Relaxed structures from a DFT study of the reaction O-H* + O-Si(SiCl3)Cl2* → (O)2Si(SiCl3)Cl* + HCl (later ligand exchange; following O-H* + Si2Cl6 → O-Si(SiCl3)Cl2* + HCl; the grafted Si is bonded to one O and two OH of the surface; SiCl3 = trichlorosilyl) on hydroxylated α-Al2O3(0001), with 15.3 bridging OH per nm²

They can include metastable forms and reference structures, such as a clean host or a free molecule. Learned potentials proposed many of the starting structures, and made any amorphous part.

A slab (Al49Cl4H19O84Si2), relaxed in r2SCAN+rVV10 with the first 35 atoms held:
158
Lattice="12.5758 0 0 -6.2879 10.891 0 0 0 25" pbc="T T F"
Al 0.001 0 6
Al 8.085 1.556 6
Al 3.594 3.112 6
Al -0.897 4.668 6
Al 7.187 6.224 6
Al 2.696 7.78 6
Al -1.796 9.335 6
O 11.002 0.59 6.137
O 1.299 1.069 6.137
O 3.871 1.453 6.137
O 6.511 2.146 6.137
O 9.383 2.625 6.137
O -0.621 3.009 6.137
O 2.019 3.702 6.137
O 4.892 4.181 6.137
O 7.464 4.565 6.137
O -2.472 5.258 6.137
O 0.401 5.737 6.137
O 2.972 6.121 6.137
O 5.612 6.814 6.137
O -4.091 7.293 6.137
O -1.519 7.677 6.137
O 1.121 8.369 6.137
O 3.994 8.848 6.137
O 6.565 9.233 6.137
O -3.37 9.925 6.137
O -0.498 10.404 6.137
O 2.074 10.788 6.137
Al 5.39 1.038 7.002
Al 0.899 2.594 7.002
Al 8.984 4.149 7.002
Al 4.492 5.705 7.002
Al 0.001 7.261 7.002
Al -4.49 8.817 7.002
Al 3.594 10.373 7.002
Al 2.695 0.517 7.282
Al 10.777 2.073 7.28
Al 6.29 3.63 7.282
Al 1.798 5.189 7.279
Al -2.695 6.744 7.279
Al 5.391 8.299 7.282
Al 0.9 9.856 7.282
O 4.275 0.072 8.287
O 6.787 0.562 8.28
O 9.597 0.932 8.279
O -0.215 1.62 8.28
O 2.295 2.115 8.285
O 5.106 2.492 8.286
O 7.868 3.175 8.282
O 10.383 3.666 8.276
O 0.614 4.045 8.284
O 3.377 4.728 8.285
O 5.89 5.219 8.277
O 8.701 5.597 8.274
O -1.114 6.292 8.275
O 1.401 6.785 8.281
O 4.206 7.15 8.279
O 6.975 7.844 8.272
O -3.087 8.343 8.273
O -0.28 8.716 8.283
O 2.472 9.401 8.279
O 4.991 9.894 8.273
O -4.773 10.271 8.277
Al -0.908 4.667 9.142
Al 7.192 6.221 9.144
Al 8.086 1.553 9.159
Al 3.598 3.106 9.154
Al 2.698 7.788 9.161
Al -1.795 9.34 9.156
Al 6.286 10.884 9.154
Al 5.391 1.04 9.623
Al 0.886 2.578 9.602
Al 8.979 4.143 9.616
Al 4.503 5.707 9.606
Al -0.005 7.281 9.603
Al -4.485 8.817 9.607
Al 3.586 10.372 9.617
O 5.819 6.7 10.436
O 8.322 7.184 10.447
O 3.8 8.736 10.442
O 6.567 9.454 10.446
O 8.354 0.12 10.464
O 11.185 0.474 10.469
O 1.103 0.962 10.473
O 3.863 1.689 10.48
O 6.687 2.042 10.479
O 9.196 2.515 10.468
O -0.615 3.223 10.472
O 2.201 3.595 10.472
O 4.689 4.087 10.494
O 7.465 4.786 10.466
O -2.28 5.142 10.454
O 0.206 5.647 10.45
O 2.963 6.321 10.46
O -1.517 7.91 10.457
O 1.31 8.225 10.499
O -3.182 9.818 10.465
O -0.677 10.299 10.476
Al 1.771 5.199 11.259
Al 2.686 0.516 11.387
Al 10.776 2.061 11.405
Al 6.291 3.644 11.413
Al -2.675 6.746 11.379
Al 5.404 8.291 11.369
Al 0.919 9.841 11.404
Al 8.053 1.579 11.735
Al 3.588 3.15 11.741
Al -0.923 4.676 11.716
Al 7.204 6.254 11.707
Al -1.808 9.369 11.731
Al 6.248 10.864 11.732
Al 2.717 7.773 11.763
O 4.291 7.357 12.516
O 4.052 0.006 12.624
O 6.936 0.434 12.614
O 9.591 1.102 12.567
O 2.37 2.043 12.579
O 5.102 2.673 12.597
O 7.647 3.107 12.632
H 1.031 3.403 12.577
O -2.033 3.546 12.586
O 0.654 4.295 12.578
O 6.021 5.166 12.575
O 8.733 5.762 12.556
O -1.298 6.213 12.588
H 4.605 6.447 12.635
H -0.573 6.855 12.646
O 6.809 7.775 12.583
O -2.931 8.228 12.602
H 7.562 8.385 12.611
O -0.268 8.863 12.575
O 2.285 9.302 12.622
O 5.108 9.744 12.567
O -4.766 10.445 12.555
H 4.802 0.622 12.669
O -0.476 1.457 12.674
H 8.394 3.728 12.667
O 3.132 4.598 12.743
H 3.05 9.9 12.666
O 1.709 6.596 12.781
H 0.345 1.914 12.871
H -2.572 7.954 13.45
H 5.333 9.374 13.424
H 7.308 0.175 13.461
H 9.79 1.302 13.482
H 2.64 1.819 13.476
H 5.273 2.915 13.508
H -1.737 3.362 13.482
H 6.245 4.984 13.49
H 8.89 6.004 13.469
H -0.081 9.087 13.487
H -4.574 10.549 13.486
Si 2.373 5.531 13.824
Cl 3.809 6.239 15.159
Cl -1.026 4.678 15.423
Si 1.028 4.586 15.533
Cl 1.497 2.564 15.642
Cl 1.426 5.343 17.393

A slab (Al49Cl4H19O84Si2), relaxed in r2SCAN+rVV10 with the first 35 atoms held:
158
Lattice="12.5758 0 0 -6.2879 10.891 0 0 0 25" pbc="T T F"
Al 0.001 0 6
Al 8.085 1.556 6
Al 3.594 3.112 6
Al -0.897 4.668 6
Al 7.187 6.224 6
Al 2.696 7.78 6
Al -1.796 9.335 6
O 11.002 0.59 6.137
O 1.299 1.069 6.137
O 3.871 1.453 6.137
O 6.511 2.146 6.137
O 9.383 2.625 6.137
O -0.621 3.009 6.137
O 2.019 3.702 6.137
O 4.892 4.181 6.137
O 7.464 4.565 6.137
O -2.472 5.258 6.137
O 0.401 5.737 6.137
O 2.972 6.121 6.137
O 5.612 6.814 6.137
O -4.091 7.293 6.137
O -1.519 7.677 6.137
O 1.121 8.369 6.137
O 3.994 8.848 6.137
O 6.565 9.233 6.137
O -3.37 9.925 6.137
O -0.498 10.404 6.137
O 2.074 10.788 6.137
Al 5.39 1.038 7.002
Al 0.899 2.594 7.002
Al 8.984 4.149 7.002
Al 4.492 5.705 7.002
Al 0.001 7.261 7.002
Al -4.49 8.817 7.002
Al 3.594 10.373 7.002
Al 2.695 0.517 7.282
Al 10.778 2.072 7.28
Al 6.291 3.63 7.281
Al 1.798 5.189 7.279
Al -2.694 6.744 7.279
Al 5.391 8.299 7.281
Al 0.9 9.856 7.282
O 4.276 0.071 8.286
O 6.787 0.562 8.28
O 9.597 0.932 8.278
O -0.215 1.62 8.28
O 2.296 2.115 8.285
O 5.106 2.492 8.285
O 7.869 3.175 8.282
O 10.383 3.666 8.276
O 0.615 4.046 8.283
O 3.377 4.728 8.284
O 5.89 5.22 8.277
O 8.701 5.597 8.275
O -1.114 6.292 8.275
O 1.401 6.785 8.281
O 4.206 7.15 8.279
O 6.976 7.844 8.272
O -3.087 8.343 8.274
O -0.28 8.716 8.283
O 2.472 9.401 8.279
O 4.991 9.894 8.273
O -4.773 10.271 8.277
Al -0.907 4.668 9.142
Al 7.192 6.221 9.144
Al 8.086 1.554 9.158
Al 3.598 3.107 9.153
Al 2.699 7.788 9.162
Al -1.794 9.34 9.157
Al 6.286 10.884 9.153
Al 5.391 1.04 9.624
Al 0.887 2.577 9.601
Al 8.979 4.144 9.616
Al 4.503 5.707 9.606
Al -0.004 7.282 9.604
Al -4.485 8.817 9.607
Al 3.586 10.373 9.616
O 5.82 6.7 10.436
O 8.323 7.184 10.447
O 3.8 8.736 10.442
O 6.567 9.454 10.446
O 8.355 0.121 10.463
O 11.186 0.474 10.467
O 1.104 0.962 10.473
O 3.863 1.688 10.481
O 6.687 2.042 10.479
O 9.196 2.516 10.467
O -0.614 3.223 10.47
O 2.202 3.594 10.471
O 4.689 4.087 10.493
O 7.465 4.787 10.465
O -2.279 5.142 10.454
O 0.206 5.648 10.451
O 2.963 6.322 10.46
O -1.517 7.91 10.458
O 1.31 8.226 10.5
O -3.182 9.818 10.465
O -0.677 10.3 10.476
Al 1.772 5.198 11.258
Al 2.686 0.516 11.386
Al 10.778 2.062 11.402
Al 6.291 3.644 11.413
Al -2.674 6.746 11.38
Al 5.404 8.291 11.37
Al 0.92 9.841 11.405
Al 8.056 1.58 11.734
Al 3.587 3.15 11.739
Al -0.923 4.677 11.717
Al 7.205 6.254 11.708
Al -1.807 9.37 11.732
Al 6.246 10.863 11.731
Al 2.718 7.775 11.764
O 4.291 7.356 12.516
O 4.051 0.007 12.624
O 6.937 0.436 12.614
O 9.595 1.103 12.568
O 2.368 2.046 12.582
O 5.101 2.675 12.597
O 7.648 3.107 12.631
H 1.031 3.407 12.585
O -2.031 3.544 12.585
O 0.654 4.299 12.578
O 6.021 5.167 12.574
O 8.733 5.762 12.556
O -1.298 6.212 12.592
H 4.606 6.446 12.63
H -0.573 6.854 12.65
O 6.809 7.776 12.583
O -2.931 8.228 12.603
H 7.563 8.385 12.612
O -0.268 8.864 12.575
O 2.286 9.304 12.621
O 5.107 9.744 12.567
O -4.767 10.446 12.554
H 4.802 0.622 12.669
O -0.469 1.46 12.672
H 8.395 3.729 12.666
O 3.128 4.602 12.735
H 3.05 9.905 12.666
H 0.363 1.908 12.841
O 1.709 6.602 12.784
H 5.331 9.375 13.425
H 7.306 0.175 13.461
H 9.791 1.307 13.482
H 2.639 1.821 13.477
H 5.271 2.915 13.509
H -1.724 3.355 13.475
H 6.239 4.986 13.49
H 8.892 5.998 13.47
H -2.576 7.954 13.451
H -0.083 9.084 13.488
H -4.575 10.551 13.485
Si 2.375 5.534 13.821
Cl 3.824 6.221 15.156
Cl -1.006 4.571 15.431
Si 1.051 4.592 15.544
Cl 1.631 2.602 15.704
Cl 1.394 5.43 17.382

A slab (Al49Cl4H19O84Si2), relaxed in r2SCAN+rVV10 with the first 35 atoms held:
158
Lattice="12.5758 0 0 -6.2879 10.891 0 0 0 25" pbc="T T F"
Al 0.001 0 6
Al 8.085 1.556 6
Al 3.594 3.112 6
Al -0.897 4.668 6
Al 7.187 6.224 6
Al 2.696 7.78 6
Al -1.796 9.335 6
O 11.002 0.59 6.137
O 1.299 1.069 6.137
O 3.871 1.453 6.137
O 6.511 2.146 6.137
O 9.383 2.625 6.137
O -0.621 3.009 6.137
O 2.019 3.702 6.137
O 4.892 4.181 6.137
O 7.464 4.565 6.137
O -2.472 5.258 6.137
O 0.401 5.737 6.137
O 2.972 6.121 6.137
O 5.612 6.814 6.137
O -4.091 7.293 6.137
O -1.519 7.677 6.137
O 1.121 8.369 6.137
O 3.994 8.848 6.137
O 6.565 9.233 6.137
O -3.37 9.925 6.137
O -0.498 10.404 6.137
O 2.074 10.788 6.137
Al 5.39 1.038 7.002
Al 0.899 2.594 7.002
Al 8.984 4.149 7.002
Al 4.492 5.705 7.002
Al 0.001 7.261 7.002
Al -4.49 8.817 7.002
Al 3.594 10.373 7.002
Al 2.696 0.518 7.279
Al 10.777 2.074 7.28
Al 6.29 3.63 7.28
Al 1.797 5.189 7.279
Al -2.695 6.744 7.281
Al 5.391 8.298 7.283
Al 0.899 9.855 7.282
O 4.276 0.065 8.274
O 6.792 0.559 8.277
O 9.599 0.934 8.281
O -0.222 1.623 8.286
O 2.294 2.111 8.272
O 5.108 2.486 8.272
O 7.872 3.178 8.28
O 10.386 3.666 8.282
O 0.607 4.046 8.28
O 3.375 4.734 8.28
O 5.893 5.228 8.274
O 8.703 5.599 8.278
O -1.108 6.288 8.281
O 1.401 6.786 8.286
O 4.208 7.158 8.282
O 6.969 7.845 8.279
O -3.093 8.338 8.272
O -0.281 8.712 8.279
O 2.477 9.403 8.288
O 4.99 9.896 8.284
O -4.779 10.268 8.275
Al 3.599 3.102 9.142
Al -1.8 9.337 9.148
Al 8.087 1.556 9.151
Al -0.905 4.666 9.151
Al 7.191 6.223 9.152
Al 2.702 7.791 9.168
Al 6.288 10.886 9.152
Al 5.388 1.033 9.614
Al 0.885 2.575 9.602
Al 8.984 4.152 9.618
Al 4.504 5.703 9.603
Al -0.002 7.278 9.606
Al -4.494 8.818 9.611
Al 3.591 10.376 9.624
O 2.186 3.58 10.43
O 4.706 4.065 10.443
O -1.527 7.896 10.449
O 8.364 0.125 10.474
O 11.178 0.486 10.492
O 1.094 0.955 10.463
O 3.864 1.671 10.454
O 6.695 2.035 10.461
O 9.205 2.523 10.472
O -0.596 3.241 10.504
O 7.462 4.787 10.464
O -2.268 5.149 10.46
O 0.236 5.637 10.477
O 2.97 6.363 10.457
O 5.796 6.7 10.463
O 8.293 7.182 10.455
O 1.306 8.245 10.495
O 3.802 8.746 10.481
O 6.559 9.452 10.466
O -3.192 9.82 10.453
O -0.68 10.294 10.454
Al 1.842 5.172 11.241
Al 2.689 0.522 11.414
Al 10.78 2.088 11.413
Al 6.28 3.629 11.394
Al -2.71 6.741 11.376
Al 5.385 8.291 11.394
Al 0.898 9.856 11.398
Al 8.053 1.577 11.717
Al 3.573 3.093 11.716
Al -0.873 4.699 11.736
Al 7.162 6.24 11.727
Al -1.827 9.362 11.711
Al 6.278 10.887 11.716
Al 2.659 7.792 11.785
O 3.163 4.675 12.479
H -0.659 6.981 12.543
O -0.278 8.861 12.537
O 6.926 0.447 12.601
O 9.585 1.152 12.633
O -0.374 1.548 12.612
O 2.445 2.001 12.594
O 5.107 2.657 12.555
O 7.658 3.103 12.62
O -2.019 3.586 12.59
H 8.389 3.744 12.625
O 6.022 5.115 12.596
H 3.906 5.295 12.574
O 8.708 5.761 12.562
O -1.306 6.253 12.599
O 4.225 7.317 12.555
O 6.766 7.764 12.621
O -2.969 8.226 12.56
O 2.262 9.329 12.643
O 5.148 9.778 12.629
O -4.77 10.444 12.59
O -2.229 10.87 12.606
H 4.787 0.615 12.684
H 1.533 2.314 12.683
H 7.524 8.374 12.654
H 3.023 9.93 12.693
O 0.646 4.397 12.774
O 1.606 6.676 12.782
H 5.551 9.442 13.434
H -4.536 10.806 13.447
H 7.274 0.168 13.451
H -0.697 1.396 13.502
H 9.564 1.564 13.499
H 5.215 2.831 13.489
H -1.817 3.507 13.525
H 6.351 4.843 13.456
H 8.888 5.98 13.477
H 4.39 7.432 13.49
H -2.678 8.023 13.454
H -0.146 9.046 13.468
Si 1.2 5.519 13.82
Cl 2.573 4.9 15.246
Cl -1.328 8.018 15.406
Cl -2.044 4.79 15.541
Si -0.451 6.13 15.46
Cl 0.293 6.093 17.375
